Relaxed structures: FeHf on amorphous Al2O3

The learned potential PET-MAD made the oxide and the electrode by melting and quenching. DFT then relaxed the atoms toward forces of 0.1 eV/Å.

A periodic stack of oxide and electrode (Al58Fe36Hf35O87), relaxed in r2SCAN:
216
Lattice="10.5 0 0 0 10.5 0 0 0 27.047" pbc="T T T"
O 8.88 2.216 0.18
O 6.354 6.467 0.242
O 0.743 6.564 0.201
Al 4.778 1.15 0.34
Al 1.599 2.859 0.28
O 3.385 2.283 0.391
O 8.98 5.57 0.452
O 8.767 8.139 0.484
Al 8.309 9.916 0.496
O 0.257 3.846 0.945
Al 5.02 5.548 0.973
Al 7.293 7.544 1.22
O 2.372 9.046 1.217
O 1.097 1.256 1.275
O 3.406 6.136 1.357
O 6.73 9.147 1.451
Al 10.412 5.447 1.583
O 5.589 1.204 1.918
Al 8.854 2.077 1.941
O 8.353 0.383 2.01
O 7.582 3.234 2.444
O 5.621 4.802 2.423
Al 6.661 10.388 2.706
O 1.004 6.14 2.806
O 7.188 6.772 2.778
Al 2.082 9.362 2.832
Al 2.701 6.409 2.938
Al 7.546 4.969 3.007
Al 0.964 1.165 3.065
Al 6.107 2.434 3.105
O 10.068 2.304 3.206
O 9.299 5.301 3.168
O 0.375 9.894 3.306
O 2.636 0.386 3.507
O 2.654 7.977 3.767
O 5.794 9.266 3.942
O 3.245 5.125 4.025
O 6.902 1.142 4.069
Al 5.068 4.878 4.125
O 4.915 3.082 4.243
Al 6.548 7.637 4.167
Al 10.462 6.08 4.256
O 6.917 4.693 4.667
O 5.228 6.586 4.803
O 1.282 1.95 4.854
Al 10.367 2.989 4.853
Al 10.35 9.388 4.915
O 0.311 7.627 5.092
O 0.641 4.644 5.158
O 7.88 7.871 5.197
Al 2.416 0.706 5.282
Al 2.172 8.115 5.523
Al 5.131 9.959 5.488
Al 2.405 4.841 5.588
O 4.113 0.914 5.735
Al 7.653 1.198 5.691
O 8.824 2.737 5.672
O 9.048 10.29 5.698
O 1.445 9.761 5.807
Al 4.76 2.552 5.946
O 3.929 8.742 5.999
Al 7.529 3.918 6.133
O 2.693 6.518 6.229
Al 4.42 7.079 6.29
O 6.46 2.517 6.404
Al 7.926 9.058 6.442
O 6.621 10.266 6.387
O 3.606 3.846 6.465
O 7.767 5.077 7.419
O 5.424 6.997 7.665
Fe 0.929 0.046 7.93
O 8.033 8.102 7.877
Al 7.094 6.586 8.21
Hf 3.154 3.775 8.656
Fe 1.149 2.167 9.004
Hf 8.426 4.429 9.394
Hf 0.838 6.884 9.369
Hf 9.355 1.256 9.529
Hf 4.698 7.429 9.669
Fe 5.024 2.211 9.819
Hf 2.999 0.338 9.86
Hf 8.525 8.531 9.874
Fe 0.57 9.617 10.001
Fe 7.193 2.694 10.559
Fe 2.937 5.728 10.605
Hf 0.779 4.183 10.741
Fe 7.026 6.502 10.662
Hf 5.32 4.633 10.827
Fe 2.391 8.086 10.815
Fe 9.448 6.123 10.945
Fe 3.073 2.939 11.002
Hf 6.689 0.389 11.074
Fe 1.004 1.477 11.337
Fe 6.206 8.519 11.482
Fe 3.996 9.41 11.825
Fe 10.217 8.101 11.895
Fe 9.633 10.429 11.906
Fe 7.652 4.62 12.123
Hf 9.148 2.454 12.296
Fe 1.563 9.672 12.291
Fe 7.987 9.096 12.722
Fe 3.49 4.54 12.801
Hf 3.23 1.357 12.931
Hf 4.697 7.119 12.918
Fe 9.905 5.24 12.995
Hf 1.646 6.656 12.995
Hf 5.968 2.637 13.103
Fe 5.514 10.316 13.369
Hf 7.993 6.731 13.601
Fe 0.626 0.741 13.719
Hf 1.05 3.523 13.728
Fe 5.706 4.96 13.897
Hf 7.886 0.664 14.348
Hf 10.011 8.884 14.588
Hf 2.931 9.458 14.611
Hf 8.29 4.002 14.812
Hf 6.596 8.726 15.225
Fe 3.392 6.989 15.266
Fe 9.847 1.777 15.369
Hf 5 1.022 15.741
Hf 3.272 4.479 15.667
Hf 0.247 6.003 15.769
Hf 1.957 1.802 16.009
Fe 5.827 3.451 16.151
Hf 5.942 5.954 16.331
Fe 8.359 6.998 16.448
Fe 1.689 8.234 16.438
Fe 0.418 10.304 16.438
Fe 0.124 3.593 16.503
Fe 7.893 2.186 16.709
Fe 4.573 8.652 16.697
Fe 8.346 10.288 16.924
Fe 5.958 10.426 17.743
Fe 3.79 2.213 17.786
Hf 8.57 4.638 17.822
Hf 2.965 10.136 17.828
Hf 10.027 8.33 17.894
Hf 3.147 6.809 18.011
Fe 4.378 4.363 18.121
Hf 10.004 1.745 18.162
Hf 6.844 8.169 18.302
Hf 1.569 4.152 18.443
Hf 6.244 2.322 18.666
O 1.492 6.145 19.283
Al 6.209 5.238 19.515
O 5.84 6.946 19.624
O 7.929 4.777 19.858
O 9.84 8.051 19.989
O 7.164 8.767 20.363
Al 6.648 0.048 20.466
Al 3.691 5.372 20.498
Al 9.309 3.844 20.63
Al 0.416 6.726 20.569
O 6.405 1.898 20.752
O 3.807 7.109 21.12
Al 5.475 7.931 21.092
O 5.364 4.838 21.208
Al 8.705 8.817 21.2
O 5.123 9.743 21.344
O 10.334 5.184 21.381
O 8.213 0.059 21.65
Al 5.387 3.061 21.583
O 2.546 4.997 21.8
O 1.152 7.539 21.916
O 4.05 1.96 21.984
O 8.924 2.891 22.001
Al 4.251 0.188 22.505
O 6.28 7.175 22.463
O 8.908 7.692 22.525
Al 2.705 6.792 22.594
Al 1.024 4.718 22.658
Al 8.426 1.475 22.805
Al 5.736 5.483 23.018
O 2.551 0.424 23.121
Al 2.75 2.211 23.179
O 1.219 3.033 23.199
O 5.792 3.619 23.225
Al 10.447 7.356 23.439
O 3.159 8.379 23.594
O 4.142 6.023 23.677
O 1.196 6.063 23.805
Al 7.532 7.562 23.844
O 5.259 0.39 23.946
O 9.775 1.04 23.955
O 0.317 9.052 23.969
Al 1.965 9.579 24.067
O 7.35 1.829 24.253
Al 5.543 2.175 24.273
O 7.84 9.365 24.316
O 6.9 5.873 24.376
Al 0.124 2.503 24.522
O 3.745 2.69 24.517
Al 4.302 7.471 24.62
Al 9.455 9.938 24.693
O 9.268 7.148 24.896
O 5.815 8.201 24.955
O 9.943 3.925 25.121
Al 6.237 9.892 25.148
O 2.043 9.905 25.804
O 1.084 1.895 25.882
Al 6.595 5.264 25.945
Al 7.444 2.059 26.074
O 5.568 2.19 26.133
Al 3.873 3.401 26.106
O 3.335 7.402 26.121
O 7.502 3.863 26.235
O 7.217 0.265 26.409
O 4.932 4.756 26.445
O 9.825 10.15 26.447
O 2.383 4.351 26.487
Al 9.662 6.963 26.552
O 4.643 10.075 26.636
Al 9.255 3.933 26.692
Al 0.895 0.365 26.782
Al 2.366 6.075 26.835
Al 3.237 9.067 26.807

A periodic stack of oxide and electrode (Al58Fe36Hf35O87), relaxed in r2SCAN:
216
Lattice="10.5 0 0 0 10.5 0 0 0 26.9617" pbc="T T T"
O 7.675 10.438 0.004
O 2.208 1.477 0.221
O 6.859 7.382 0.735
Al 8.385 1.401 0.799
O 2.183 9.555 1.044
O 5.21 3.653 1.115
Al 7.1 3.943 1.064
Al 2.165 7.792 1.077
O 0.596 3.094 1.177
O 4.137 7.745 1.166
Al 1.629 4.603 1.362
Al 0.239 9.74 1.403
Al 2.443 0.659 1.728
O 8.333 2.936 1.879
O 0.428 8.054 1.912
O 9.316 0.31 2.011
O 10.461 5.194 2.112
O 2.25 6.308 2.098
Al 9.896 3.553 2.308
Al 7.267 6.927 2.441
O 7.02 5.155 2.479
Al 4.291 3.216 2.554
O 2.767 4.021 2.622
O 3.82 1.421 2.708
O 1.123 0.352 2.841
Al 0.025 6.724 2.937
Al 4.37 7.734 2.914
O 6.106 8.025 3.249
O 8.795 7.128 3.341
Al 10.086 0.846 3.538
Al 2.567 5.439 3.749
O 3.671 9.147 3.749
O 10.155 2.626 3.764
O 5.234 3.723 4.012
Al 4.183 0.353 4.054
Al 7.014 4.438 4.189
O 4.015 6.46 4.174
O 5.934 0.196 4.389
O 1.072 6.315 4.372
O 8.81 4.863 4.685
Al 6.368 8.986 4.755
O 9.295 0.369 4.978
O 7.513 2.813 5.013
O 6.711 6.04 5.047
O 2.694 4.105 5.09
Al 8.43 6.69 5.098
Al 9.267 3.227 5.161
O 7.848 8.5 5.502
O 3.404 0.242 5.649
Al 6.547 1.459 5.57
Al 4.335 3.66 5.612
Al 3.378 8.957 5.573
Al 5.125 6.472 5.662
O 5.065 8.284 5.873
Al 0.941 6.776 6.085
O 5.018 2.138 6.165
O 9.708 6.958 6.301
O 2.018 8.169 6.272
Al 8.732 9.933 6.333
O 0.016 2.929 6.377
Al 1.617 3.711 6.427
O 4.754 5.04 6.609
O 7.182 0.389 6.765
O 1.293 5.324 7.019
O 0.758 0.256 7.217
Al 3.839 1.164 7.244
O 2.752 2.729 7.361
Al 10.342 1.699 7.732
Hf 9.083 7.604 8.217
Hf 1.874 9.43 8.194
Fe 9.865 9.923 8.542
Hf 5.312 8.586 8.638
Hf 4.809 5.39 8.739
Hf 7.658 0.536 8.837
Hf 0.949 5.326 9.09
Fe 3.085 7.2 9.28
Fe 3.857 0.188 9.449
Hf 2.541 2.5 9.519
Fe 7.123 6.31 9.693
Fe 10.322 1.833 10.048
Hf 8.429 3.6 9.997
Fe 7.537 8.692 10.012
Fe 9.349 6.024 10.271
Hf 0.655 7.894 10.563
Fe 1.411 0.164 10.666
Hf 5.39 1.904 10.841
Fe 3.298 8.931 10.843
Fe 9.507 10.035 10.864
Fe 4.449 4.189 11.007
Fe 2.736 5.674 10.992
Fe 0.429 3.989 11.182
Hf 5.195 7.05 11.279
Fe 5.856 9.811 11.322
Fe 7.932 1.438 11.386
Fe 6.665 4.767 11.656
Hf 8.271 7.45 12.246
Fe 9.021 4.911 12.359
Hf 10.302 1.843 12.588
Hf 2.649 3.224 12.553
Fe 8.032 10.016 12.657
Hf 3.175 0.186 12.797
Fe 2.882 7.751 12.987
Fe 7.665 3.033 13.144
Hf 1.038 5.899 13.139
Fe 4.028 5.47 13.183
Hf 0.156 9.259 13.199
Fe 5.191 3.275 13.418
Hf 6.205 0.79 13.761
Hf 5.291 8.448 13.883
Hf 6.756 5.638 14.286
Fe 9.612 6.855 14.554
Fe 8.864 1.026 14.71
Hf 9.634 4.082 14.768
Fe 1.406 8.092 15.023
Fe 4.224 1.64 15.112
Hf 7.978 8.804 15.061
Fe 3.342 9.49 15.225
Hf 1.055 0.519 15.45
Hf 2.242 3.355 15.493
Fe 4.903 4.297 15.649
Hf 3.393 6.476 15.572
Hf 7.102 2.838 15.922
Fe 8.499 5.935 16.404
Fe 5.949 7.23 16.433
Fe 10.084 8.682 16.442
Fe 10.244 2.416 16.45
Hf 0.587 6.11 16.729
Hf 5.79 10.205 16.65
Fe 3.277 0.558 16.949
Fe 4.108 8.38 17.224
Hf 8.921 0.563 17.349
Fe 6.516 5.106 17.309
Fe 2.553 4.441 17.521
Hf 4.535 2.709 17.757
Hf 1.66 8.955 17.774
Hf 8.033 7.928 17.949
Hf 9.279 4.005 18.079
Hf 1.564 2.032 18.245
Hf 4.152 5.9 18.464
Al 3.751 10.035 19.095
O 4.788 2.399 19.846
O 1.978 9.767 19.753
O 8.042 8.415 19.997
O 7.445 0.845 20.132
O 9.8 3.673 20.197
O 9.938 0.8 20.328
Al 8.726 2.181 20.334
O 1.921 2.372 20.308
O 4.401 5.043 20.412
Al 3.437 3.444 20.478
Al 5.752 1.155 20.605
O 4.763 10.138 20.634
Al 8.648 9.976 20.722
Al 0.821 10.291 20.932
Al 0.828 3.538 21.066
Al 7.576 7.252 21.215
O 5.752 7.407 21.179
O 2.008 4.787 21.393
O 7.33 5.434 21.439
Al 5.559 5.684 21.481
O 10.139 9.123 21.515
Al 4.816 8.782 21.772
O 8.295 2.639 22.13
O 5.906 1.674 22.287
O 3.745 3.222 22.377
O 8.077 10.234 22.373
O 1.54 0.158 22.532
Al 8.213 4.37 22.596
O 0.589 2.891 22.729
Al 3.152 4.848 22.723
O 8.178 7.676 22.768
O 3.383 8.629 22.832
Al 7.476 1.234 23.023
O 4.795 5.573 23.079
Al 9.401 9.145 23.2
O 5.734 9.096 23.257
O 9.648 5.011 23.403
Al 4.761 2.299 23.479
Al 1.87 9.202 23.54
Al 0.718 1.342 23.562
Al 0.611 4.197 23.942
O 0.432 8.309 23.99
Al 7.071 8.262 24.016
O 9.892 0.337 24.091
O 4.085 0.85 24.144
O 7.331 4.559 24.149
O 2.133 5.153 24.143
Al 4.321 9.557 24.277
O 6.929 1.017 24.632
Al 5.682 5.26 24.651
O 8.396 9.008 24.841
O 1.638 1.909 24.929
O 5.013 3.497 24.934
O 6.628 6.904 25.108
O 2.661 9.664 25.074
Al 8.895 4.808 25.186
O 10.337 3.791 25.48
Al 2.981 0.88 25.676
Al 0.195 7.84 25.694
Al 9.133 10.409 25.742
Al 2.697 5.729 25.779
O 4.434 6.174 25.804
O 9.446 6.555 25.768
O 5.338 9.148 25.777
Al 6.236 0.266 26.048
Al 7.842 6.74 26.415
O 1.731 7.143 26.366
Al 0.733 2.449 26.496
Al 5.317 2.735 26.535
O 4.69 1.107 26.554
O 9.734 1.418 26.567
O 10.275 9.281 26.642
O 7.764 4.982 26.705
Al 5.228 7.595 26.707
O 2.315 4.407 26.759
O 6.999 2.43 26.937

A periodic stack of oxide and electrode (Al58Fe36Hf35O87), relaxed in r2SCAN:
216
Lattice="10.5 0 0 0 10.5 0 0 0 27.3824" pbc="T T T"
O 8.5 8.254 0.438
O 6.051 0.235 0.481
O 0.717 0.818 0.553
O 5.786 7.4 0.589
Al 6.694 8.932 0.605
O 8.415 1.864 0.894
Al 6.474 5.841 0.906
Al 9.451 6.958 1.114
Al 2.387 1.2 1.21
Al 9.953 1.454 1.619
O 4.964 4.953 1.561
Al 3.381 5.872 1.556
Al 1.927 8.619 1.665
Al 7.104 0.866 1.942
O 7.936 6.203 1.936
O 3.103 2.598 2.033
O 0.481 7.526 1.965
O 6.051 2.232 2.345
Al 4.73 3.309 2.443
O 3.212 7.517 2.397
O 6.956 9.514 2.355
O 2.276 10.255 2.381
O 2.062 5.055 2.463
O 8.976 0.737 2.938
O 0.549 2.261 2.861
Al 0.967 6.229 3.223
Al 2.142 3.356 3.456
O 9.91 5.472 3.459
Al 8.184 5.85 3.619
O 4.002 4.025 3.911
Al 6.884 8.849 3.999
Al 2.273 0.16 4.128
Al 10.08 1.345 4.141
Al 3.568 7.73 4.205
O 7.83 4.246 4.316
O 5.434 7.867 4.418
O 2.692 1.817 4.511
O 1.618 7.245 4.498
O 7.962 7.392 4.484
O 0.605 0.03 4.809
O 3.312 9.409 4.787
O 1.172 4.258 4.852
Al 9.771 4.29 4.878
O 7.103 10.228 5.005
O 9.74 2.54 5.326
Al 4.207 4.817 5.436
O 3.775 6.498 5.538
O 5.527 2.292 5.589
Al 6.835 3.64 5.683
Al 3.767 2.093 5.919
O 5.862 5.139 5.973
Al 6.677 0.94 6.118
O 9.238 5.466 6.101
Al 5.472 7.077 6.095
Al 8.566 7.073 6.187
Al 1.137 7.314 6.197
O 9.996 8.118 6.28
Al 0.237 9.736 6.38
O 3.288 3.741 6.49
Al 1.589 4.275 6.594
Al 3.426 9.543 6.619
O 7.695 2.369 6.663
O 1.776 8.892 6.833
O 3.543 0.714 6.888
O 7.02 7.392 7.109
Al 9.48 2.202 7.17
O 1.313 5.92 7.229
O 4.669 8.41 7.182
O 9.843 0.396 7.301
O 0.646 3.044 7.393
O 6.355 0.061 7.606
Al 6.151 8.867 8.254
Hf 6.269 1.279 9.276
Hf 1.076 2.641 9.364
Hf 0.842 6.166 9.369
Hf 6.9 6.173 9.418
Hf 9.703 0.086 9.463
Hf 3.492 7.867 9.831
Hf 8.541 3.115 10.201
Fe 5.722 3.787 10.221
Hf 3.299 4.655 10.253
Fe 9.32 7.883 10.252
Fe 5.798 8.087 10.524
Fe 7.555 9.34 10.508
Fe 3.99 2.034 10.611
Fe 9.029 5.558 10.66
Fe 1.02 8.39 10.729
Hf 2.02 0.084 10.831
Fe 4.99 10.238 10.818
Fe 0.513 4.274 11.234
Fe 7.91 0.866 11.262
Fe 10.334 1.758 11.666
Fe 5.062 6.083 11.766
Fe 7.049 4.513 11.914
Fe 2.622 6.605 11.872
Fe 6.011 2.011 12.025
Fe 2.125 2.683 12.002
Hf 7.446 7.177 12.345
Hf 0.01 6.781 12.538
Fe 4.43 8.367 12.541
Hf 9.622 9.717 12.663
Fe 9.245 4.541 12.938
Hf 4.388 3.823 12.974
Hf 3.755 0.742 13.095
Fe 1.75 4.864 13.239
Fe 1.132 0.732 13.399
Hf 6.519 9.986 13.376
Hf 8.254 2.139 13.553
Hf 1.974 8.761 13.661
Fe 0.499 2.985 13.762
Hf 6.884 4.833 14.505
Hf 3.726 6.388 14.569
Fe 5.907 7.725 14.697
Fe 4.204 9.37 15.101
Fe 10.191 1.076 15.169
Hf 5.309 1.828 15.292
Hf 8.381 7.527 15.425
Fe 8.371 10.291 15.379
Hf 2.493 3.563 15.543
Hf 9.524 4.138 15.621
Hf 0.855 6.33 15.559
Fe 0.047 9.078 15.572
Hf 2.36 0.567 15.908
Fe 4.945 4.372 15.915
Fe 2.123 8.288 16.459
Hf 7.718 2.032 16.637
Fe 6.111 6.249 16.631
Hf 6.222 9.741 16.82
Fe 0.416 2.542 16.861
Fe 4.524 7.862 16.997
Fe 8.567 5.568 17.548
Fe 4.293 3.228 17.64
Fe 8.602 9.122 17.576
Fe 4.428 0.994 17.653
Fe 0.748 4.728 17.712
Hf 3.206 5.788 17.659
Hf 0.026 0.195 17.831
Hf 10.376 7.412 18.325
Hf 2.936 9.502 18.506
Hf 6.433 4.298 18.594
Hf 7.116 7.437 18.578
Hf 2.14 2.311 18.666
Hf 9.36 3 18.873
Al 6.351 1.424 19.186
O 9.65 1.156 19.639
Al 8.639 10.172 19.876
Al 8.793 5.498 20.118
O 6.349 2.975 20.345
O 6.942 5.926 20.379
O 9.816 6.949 20.36
O 2.255 8.745 20.428
O 7.066 0.307 20.586
Al 0.992 10.08 20.634
O 1.644 2.643 20.724
O 9.552 4.001 20.828
O 5.13 8.482 21.005
O 9.826 9.558 21.193
Al 3.481 7.923 21.304
O 4.094 6.251 21.354
Al 6.006 6.958 21.47
Al 5.373 2.679 21.718
Al 0.474 3.478 21.727
O 7.518 8.268 21.669
Al 6.318 9.633 21.654
O 4.519 1.053 21.772
Al 2.881 1.828 21.763
O 3.802 3.464 21.773
Al 9.314 7.935 21.759
O 1.676 0.446 22.085
O 1.293 5.029 22.267
Al 3.162 5.003 22.28
O 8.819 6.169 22.637
O 0.247 7.701 22.978
O 3.122 8.005 23.041
Al 0.019 5.947 23.17
O 0.4 2.608 23.321
O 5.986 6.823 23.287
O 5.805 9.878 23.325
O 5.863 2.428 23.411
Al 4.783 0.951 23.613
Al 1.409 0.979 23.78
O 3.064 1.76 23.835
O 3.652 5.332 23.912
Al 7.536 6.168 23.872
Al 4.285 6.903 23.928
Al 1.588 8.321 23.909
O 7.249 4.633 24.625
O 1.654 9.89 24.623
O 10.418 5.141 24.735
Al 6.065 3.348 24.917
Al 5.606 9.317 25.018
Al 0.271 3.236 25.06
O 4.838 0.349 25.3
O 8.381 6.879 25.276
O 1.733 7.161 25.257
O 4.399 7.986 25.365
O 1.061 1.581 25.481
Al 2.874 2.519 25.709
O 4.546 3.068 25.794
O 1.745 3.931 25.918
O 9.919 9.55 25.877
Al 8.863 5.221 25.993
O 6.962 9.078 26.024
O 6.75 2.217 26.127
O 9.349 3.421 26.097
Al 8.611 8.491 26.071
Al 1.246 5.653 26.2
Al 0.882 10.361 26.296
Al 2.962 7.76 26.417
Al 5.202 1.361 26.712
O 3.321 1.365 27.107
Al 7.96 2.991 27.063
O 10.158 5.941 27.172
O 7.484 4.741 27.251
O 2.702 6.257 27.341
O 2.117 9.038 27.316

A periodic stack of oxide and electrode (Al58Fe36Hf35O87), relaxed in r2SCAN:
216
Lattice="10.5 0 0 0 10.5 0 0 0 27.1168" pbc="T T T"
Al 2.227 4.226 0
O 8.339 0.546 0.32
Al 7.789 7.043 0.301
Al 4.966 5.122 0.562
O 6.04 6.51 0.61
O 3.242 5.418 0.79
O 4.689 0.891 0.908
O 3.972 8.688 1.104
O 7.171 8.774 1.081
O 5.314 3.426 1.195
Al 2.339 7.739 1.228
Al 3.075 10.349 1.25
Al 0.829 2.195 1.37
O 0.778 6.433 1.389
O 1.36 3.829 1.498
Al 7.045 3.292 1.562
Al 5.563 8.149 1.74
O 8.703 7.018 1.859
Al 8.649 0.822 1.996
O 2.282 1.364 1.984
O 1.696 9.306 1.976
Al 5.558 0.883 2.45
O 7.141 1.677 2.369
O 9.951 1.955 2.439
Al 2.063 5.28 2.437
O 7.39 4.604 2.542
O 9.334 9.831 2.502
Al 8.187 8.498 2.683
O 2.882 6.911 2.797
Al 9.975 6.294 2.912
O 5.688 9.706 2.907
Al 2.965 2.456 3.232
O 3.339 4.193 3.238
O 6.057 7.228 3.219
Al 0.493 9.375 3.283
O 4.505 1.659 3.634
O 0.722 5.244 3.725
O 10.26 7.855 3.731
Al 6.946 5.741 3.762
Al 10.427 1.751 4.146
O 1.557 2.42 4.316
O 8.574 6.131 4.392
Al 3.227 7.425 4.415
O 0.415 0.108 4.505
O 7.808 8.667 4.477
Al 6.066 9.109 4.553
Al 4.043 4.604 4.818
O 2.013 8.598 4.945
O 8.939 1.515 5.044
O 5.762 4.996 4.966
Al 9.206 7.61 5.209
O 4.481 8.504 5.179
O 2.923 5.899 5.312
O 6.138 0.237 5.377
Al 4.872 1.621 5.433
Al 1.16 5.276 5.477
O 3.76 3.104 5.686
O 3.373 0.74 6.037
Al 2.135 2.253 6.042
Al 7.495 1.264 6.052
O 6.311 2.565 6.081
O 0.227 6.602 6.133
Al 3.229 9.5 6.051
Al 9.927 0.236 6.151
O 9.928 8.941 6.261
Al 0.977 8.15 6.413
O 1.277 3.853 6.507
Al 6.173 4.247 6.681
O 0.63 1.458 6.797
O 8.465 0.38 7.231
O 9.067 3.612 7.441
O 2.241 8.876 7.36
Al 0.189 3.04 7.785
Fe 7.491 9.955 8.673
Hf 8.159 4.587 8.897
Hf 4.882 5.803 8.876
Hf 4.998 0.446 9.124
Fe 1.848 9.48 9.132
Fe 6.306 8.033 9.595
Hf 2.751 3.368 9.7
Hf 9.893 0.132 9.879
Fe 7.498 1.602 9.95
Hf 1.509 6.206 10.017
Hf 5.525 3.255 10.472
Hf 8.772 7.684 10.546
Hf 3.842 8.527 10.474
Fe 6.704 5.811 10.643
Hf 0.035 3.095 10.924
Fe 9.625 5.409 10.912
Fe 0.934 8.521 11.005
Hf 2.103 0.603 11.294
Fe 7.899 3.646 11.35
Fe 4.031 5.45 11.292
Fe 4.668 0.92 11.38
Hf 6.918 9.884 11.438
Fe 1.987 4.522 11.835
Fe 8.821 1.402 11.888
Fe 9.715 9.565 12.395
Hf 5.747 7.215 12.495
Fe 2.834 7.306 12.508
Fe 8.126 5.906 12.681
Fe 6.025 4.505 12.814
Hf 0.345 6.467 12.985
Hf 6.458 1.779 13.103
Hf 3.57 2.595 13.07
Fe 0.257 1.223 13.235
Fe 1.509 9.309 13.182
Hf 4.117 9.816 13.366
Fe 8.202 8.076 13.558
Fe 1.197 3.482 13.837
Hf 8.89 3.618 13.886
Fe 8.62 0.494 14.147
Hf 3.654 5.382 14.131
Fe 4.72 7.645 14.889
Fe 5.539 3.501 14.959
Fe 9.237 6.449 15.029
Hf 6.771 5.875 15.13
Hf 6.547 9.511 15.125
Hf 2.046 0.605 15.181
Hf 10.077 9.114 15.241
Hf 2.187 7.724 15.315
Fe 4.711 1.287 15.39
Fe 10.482 2.316 15.502
Fe 7.266 1.78 15.754
Hf 0.378 4.905 16.174
Hf 2.989 3.33 16.256
Fe 4.107 9.331 16.51
Fe 8.62 3.432 16.637
Fe 9.556 0.681 16.748
Fe 8.199 7.806 16.708
Hf 4.52 6.287 17.069
Fe 0.024 7.274 17.154
Fe 7.748 9.988 17.32
Fe 5.775 0.555 17.372
Fe 1.191 10.073 17.435
Hf 5.724 3.342 17.468
Fe 2.244 5.591 17.51
Hf 8.123 5.577 17.956
Hf 3.424 0.804 18.061
Hf 0.654 2.122 18.116
Hf 2.338 8.092 18.37
Hf 6.089 8.553 18.445
Hf 7.925 1.705 18.54
Hf 9.651 9.062 18.755
Al 0.368 6.002 19.161
O 9.134 5.56 19.692
O 3.287 0.753 20.143
O 0.518 1.297 20.165
Al 1.666 10.377 20.278
O 2.028 8.55 20.39
O 8.186 2.061 20.634
O 6.405 8.23 20.551
O 9.236 8.875 20.708
O 0.715 6.042 21.02
O 5.309 3.142 21.083
Al 3.888 2.011 21.159
Al 9.866 2.066 21.19
Al 9.477 5.152 21.345
O 0.008 3.672 21.411
Al 7.007 2.991 21.556
O 2.867 3.362 21.598
Al 7.753 8.867 21.557
Al 1.608 4.606 21.732
Al 2.413 7.431 21.703
O 3.087 5.793 21.795
Al 4.355 4.542 21.919
O 7.88 4.455 21.864
Al 5.469 7.499 21.863
O 5.685 5.772 22.127
O 3.999 8.415 22.078
O 1.823 0.017 22.209
O 7.306 10.166 22.529
O 4.308 1.059 22.664
O 9.16 6.314 22.726
O 9.716 1.221 22.765
Al 3.449 9.967 22.769
Al 7.414 5.818 22.934
O 6.914 7.683 23.06
O 6.874 2.223 23.194
O 1.533 7.784 23.209
Al 0.76 0.697 23.434
Al 8.05 0.881 23.41
O 0.937 4.957 23.43
Al 0.209 6.63 23.504
O 4.675 3.863 23.595
Al 5.184 2.156 23.77
O 1.342 2.158 24.372
O 3.327 9.487 24.45
O 7.162 5.068 24.592
Al 0.585 3.759 24.654
Al 5.329 5.098 24.707
O 5.092 6.792 24.833
Al 6.346 7.972 24.821
O 0.839 10.229 24.9
Al 1.573 8.538 24.972
O 8.231 0.599 25.121
O 9.424 3.29 25.098
O 0.045 7.326 25.088
O 4.873 1.501 25.385
O 5.863 9.528 25.654
Al 4.279 10.285 25.705
Al 8.313 4.464 25.84
Al 1.611 1.18 25.898
O 7.799 8.072 25.88
O 1.04 4.838 26.031
O 4.898 4.23 26.143
Al 8.943 1.816 26.265
Al 7.526 9.802 26.429
O 2.76 0.054 26.642
O 2.762 2.641 26.639
Al 0.349 6.465 26.633
O 1.83 7.735 26.611
O 8.995 5.824 26.71
O 0.209 1.695 26.913
Al 4.55 2.466 26.901
O 7.876 3.177 27.057
